Relaxed point defects in Ag2ZnGeTe4 (I-4)

Each is one defect in a periodic cell, named by the atoms that it adds and removes. Nearby atoms may have rearranged, and its site needn't be the most stable one. Unless it was free, the lattice is the bulk crystal's, which may come from another functional.

Cr in place of one Ge atom (Ag12CrGe5Te24Zn6, charge +1, atomic moments summing to 1.3 μB), relaxed in HSE06:
48
Lattice="-9.4791 3.1597 -6.0026 -3.1597 9.4791 6.0026 3.1597 9.4791 -6.0026" pbc="T T T"
Ag -6.38 9.469 -8.996
Ge -3.157 12.628 -8.97
Ag -6.343 15.782 -8.972
Te -7.918 7.745 -7.478
Te -4.689 11.13 -7.517
Te -7.934 14.074 -7.455
Ag -9.474 3.18 -5.982
Zn -6.316 6.262 -5.98
Ag -3.098 9.448 -6.015
Ag -9.473 9.487 -6.002
Zn -6.269 12.594 -5.998
Zn 0.007 12.639 -5.987
Ag -3.187 15.768 -5.988
Te -7.769 4.694 -4.451
Te -4.859 7.93 -4.532
Te 1.452 7.948 -4.499
Te -7.757 11.01 -4.5
Te -1.414 10.983 -4.491
Te -4.859 14.197 -4.463
Te -7.807 17.401 -4.531
Cr -6.379 15.782 -3.088
Ag -3.184 6.3 -3.016
Ge -6.312 9.454 -3.024
Ge 0.005 9.451 -2.955
Ag -9.453 12.64 -3.008
Ag -3.094 12.616 -3.005
Te -4.794 17.209 -1.605
Te -1.538 1.724 -1.501
Te -4.766 4.605 -1.478
Te -7.861 8.023 -1.499
Te -1.571 8.005 -1.502
Te -11.097 10.981 -1.519
Te -4.787 10.955 -1.532
Te -7.861 14.352 -1.511
Te -1.561 14.389 -1.529
Zn -9.519 9.492 -0.03
Zn -3.169 9.501 -0.018
Ag -6.333 12.629 0.03
Ag -0.037 12.669 -0.009
Zn -3.177 15.86 -0.012
Te -1.697 4.775 1.511
Te -4.62 7.865 1.485
Te -8.054 11.097 1.487
Te -1.71 11.096 1.5
Te -4.597 14.196 1.48
Ge -3.14 6.348 2.98
Ag -6.31 9.52 2.997
Ge -3.154 12.652 2.997

Cr in place of one Ge atom (Ag12CrGe5Te24Zn6, atomic moments summing to 2 μB), relaxed in HSE06:
48
Lattice="-9.4791 3.1597 -6.0026 -3.1597 9.4791 6.0026 3.1597 9.4791 -6.0026" pbc="T T T"
Ag -6.312 12.643 -11.992
Ag -6.361 9.47 -8.992
Ge -3.165 12.635 -9.003
Ag -6.348 15.805 -8.95
Te -7.933 7.75 -7.483
Te -4.682 11.143 -7.521
Te -7.945 14.073 -7.452
Zn -6.324 6.263 -5.998
Ag -3.097 9.448 -6.01
Ag -9.467 9.498 -5.996
Zn -6.268 12.611 -6.005
Ag -3.153 15.765 -5.993
Te -7.791 4.71 -4.462
Te -4.876 7.931 -4.538
Te 1.452 7.937 -4.497
Te -7.742 11.013 -4.493
Te -1.424 11.01 -4.497
Te -4.846 14.195 -4.49
Te -7.79 17.397 -4.519
Cr -6.367 15.768 -3.099
Ag -3.168 6.317 -3.035
Ge -6.311 9.452 -3.001
Ge 0.012 9.472 -2.979
Ag -9.448 12.64 -2.999
Ag -3.115 12.618 -2.996
Ag -3.18 18.982 -2.984
Te -4.801 17.188 -1.579
Te -1.54 1.713 -1.501
Te -4.763 4.609 -1.51
Te -7.864 8.026 -1.476
Te -1.558 8.021 -1.511
Te -4.775 10.934 -1.506
Te -11.094 10.964 -1.528
Te -7.857 14.364 -1.515
Te -1.562 14.383 -1.51
Zn -3.156 3.164 -0.005
Zn -9.517 9.498 -0.024
Zn -3.162 9.484 -0.001
Ag -6.341 12.624 -0.002
Ag -0.033 12.68 0.011
Zn -3.176 15.845 -0.011
Te -1.709 4.779 1.5
Te -4.621 7.868 1.51
Te -8.049 11.096 1.491
Te -1.709 11.096 1.508
Te -4.601 14.178 1.476
Ge -3.154 6.329 2.991
Ge -3.162 12.644 2.994

Cr in place of one Ge atom (Ag12CrGe5Te24Zn6, charge -1, atomic moments summing to 2.6 μB), relaxed in HSE06:
48
Lattice="-9.4791 3.1597 -6.0026 -3.1597 9.4791 6.0026 3.1597 9.4791 -6.0026" pbc="T T T"
Ag -6.295 9.439 -9.019
Ge -3.159 12.624 -9.002
Ag -6.358 15.81 -8.913
Te -7.914 7.762 -7.493
Te -4.681 11.154 -7.507
Te -7.956 14.07 -7.429
Ag -9.467 3.177 -5.983
Zn -6.324 6.205 -6.038
Ag -3.102 9.444 -6.005
Zn -6.249 12.633 -5.985
Zn -0.007 12.638 -6.004
Ag -3.183 15.736 -5.99
Zn -6.381 18.947 -5.982
Te -4.893 7.907 -4.565
Te 1.485 7.934 -4.465
Te -7.745 10.991 -4.526
Te -1.431 11.014 -4.482
Te -4.908 14.245 -4.468
Te -7.725 17.315 -4.477
Te -7.8 4.716 -4.429
Ag -9.549 12.543 -3.055
Ag -3.161 6.323 -3.05
Ge -6.323 9.435 -3.026
Ge 0.025 9.475 -2.982
Ag -3.171 12.633 -3.033
Ge -0.035 15.781 -3.003
Cr -6.28 15.815 -2.859
Te -7.985 14.254 -1.595
Te -4.626 17.363 -1.555
Te -1.508 1.755 -1.498
Te -4.756 4.61 -1.519
Te -7.863 8.04 -1.464
Te -1.559 8.025 -1.518
Te -11.134 10.913 -1.507
Te -4.79 10.917 -1.524
Te -1.594 14.352 -1.511
Ag -0.008 6.315 -0.004
Zn -3.177 9.482 -0.016
Ag -6.352 12.665 -0.047
Ag -0.014 12.706 0.026
Zn -3.153 15.89 -0.023
Te -4.593 14.194 1.445
Te -1.722 4.768 1.514
Te -4.621 7.851 1.483
Te -8.046 11.112 1.47
Te -1.729 11.105 1.48
Ag -6.247 9.589 2.972
Ge -3.149 12.677 2.978

Cr in place of one Ge atom (Ag12CrGe5Te24Zn6, charge -2, atomic moments summing to 3.3 μB), relaxed in HSE06:
48
Lattice="-9.4791 3.1597 -6.0026 -3.1597 9.4791 6.0026 3.1597 9.4791 -6.0026" pbc="T T T"
Ag -6.311 12.63 -11.951
Ag -6.209 9.337 -9.027
Ge -3.15 12.59 -8.995
Ag -6.365 15.83 -8.89
Te -7.899 7.734 -7.475
Te -4.674 11.118 -7.51
Te -7.963 14.058 -7.434
Zn -6.325 6.175 -5.993
Ag -9.464 9.471 -6.014
Zn -6.235 12.616 -6.028
Zn 0.01 12.624 -6.001
Ag -3.163 15.731 -6.027
Ag -3.085 9.486 -5.94
Te -7.747 17.345 -4.673
Te -4.901 7.925 -4.555
Te -4.933 14.259 -4.569
Te -7.739 11.012 -4.53
Te -7.81 4.699 -4.384
Te 1.523 7.895 -4.399
Te -1.422 11.059 -4.426
Ag -3.148 6.318 -3.074
Ag -9.455 12.666 -3.056
Ag -3.26 12.685 -3.061
Ge -6.323 9.452 -3.023
Ge 0.033 9.47 -2.992
Ge -0.044 15.808 -3.013
Cr -6.349 15.85 -2.969
Ag -3.151 18.967 -2.944
Te -11.129 11.008 -1.6
Te -1.637 14.391 -1.552
Te -1.512 1.714 -1.494
Te -4.73 4.59 -1.539
Te -1.556 8.023 -1.522
Te -7.863 8.075 -1.461
Te -4.787 10.925 -1.515
Te -7.929 14.261 -1.456
Te -4.688 17.306 -1.425
Zn -9.585 9.548 -0.061
Ag -0.062 12.713 -0.068
Zn -3.177 9.481 -0.019
Ag -6.355 12.624 0.03
Zn -3.141 15.905 0.033
Te -1.719 4.784 1.512
Te -4.633 7.863 1.47
Te -8.048 11.046 1.511
Te -1.722 11.116 1.457
Te -4.564 14.162 1.466
Ge -3.137 12.647 2.999

Cr in place of one Ge atom (Ag12CrGe5Te24Zn6, charge +2, atomic moments summing to 3.4 μB), relaxed in HSE06:
48
Lattice="-9.4791 3.1597 -6.0026 -3.1597 9.4791 6.0026 3.1597 9.4791 -6.0026" pbc="T T T"
Ag -6.372 9.466 -9.009
Ge -3.137 12.623 -8.982
Ag -6.348 15.782 -8.976
Te -7.931 7.77 -7.475
Te -4.698 11.142 -7.528
Te -7.934 14.082 -7.462
Ag -9.475 3.179 -6
Zn -6.324 6.26 -5.98
Ag -3.116 9.45 -6.022
Zn -6.257 12.613 -5.978
Zn 0.007 12.637 -5.978
Ag -3.176 15.764 -6.005
Te -7.787 4.692 -4.455
Te -4.862 7.938 -4.537
Te 1.468 7.949 -4.506
Te -7.755 10.999 -4.503
Te -1.434 10.99 -4.503
Te -4.838 14.201 -4.473
Te -7.797 17.404 -4.527
Cr -6.364 15.793 -3.072
Ag -3.177 6.31 -3.037
Ge -6.307 9.452 -2.984
Ge 0.016 9.461 -2.96
Ag -9.461 12.618 -3.021
Ag -3.106 12.61 -3.009
Te -4.774 17.223 -1.571
Te -1.551 1.707 -1.513
Te -4.753 4.624 -1.499
Te -7.879 8.011 -1.502
Te -1.575 8.004 -1.505
Te -4.761 10.939 -1.512
Te -11.094 10.973 -1.517
Te -7.88 14.344 -1.528
Te -1.564 14.367 -1.51
Ag -0.011 6.317 0.005
Zn -9.507 9.504 -0.015
Zn -3.159 9.498 0.02
Ag -6.328 12.633 -0.022
Ag -0.028 12.672 -0.006
Zn -3.173 15.845 0.005
Te -1.707 4.783 1.523
Te -4.626 7.861 1.485
Te -8.028 11.109 1.475
Te -1.697 11.104 1.515
Te -4.609 14.181 1.479
Ge -3.171 6.349 3.011
Ag -6.331 9.503 2.98
Ge -3.16 12.659 3.009
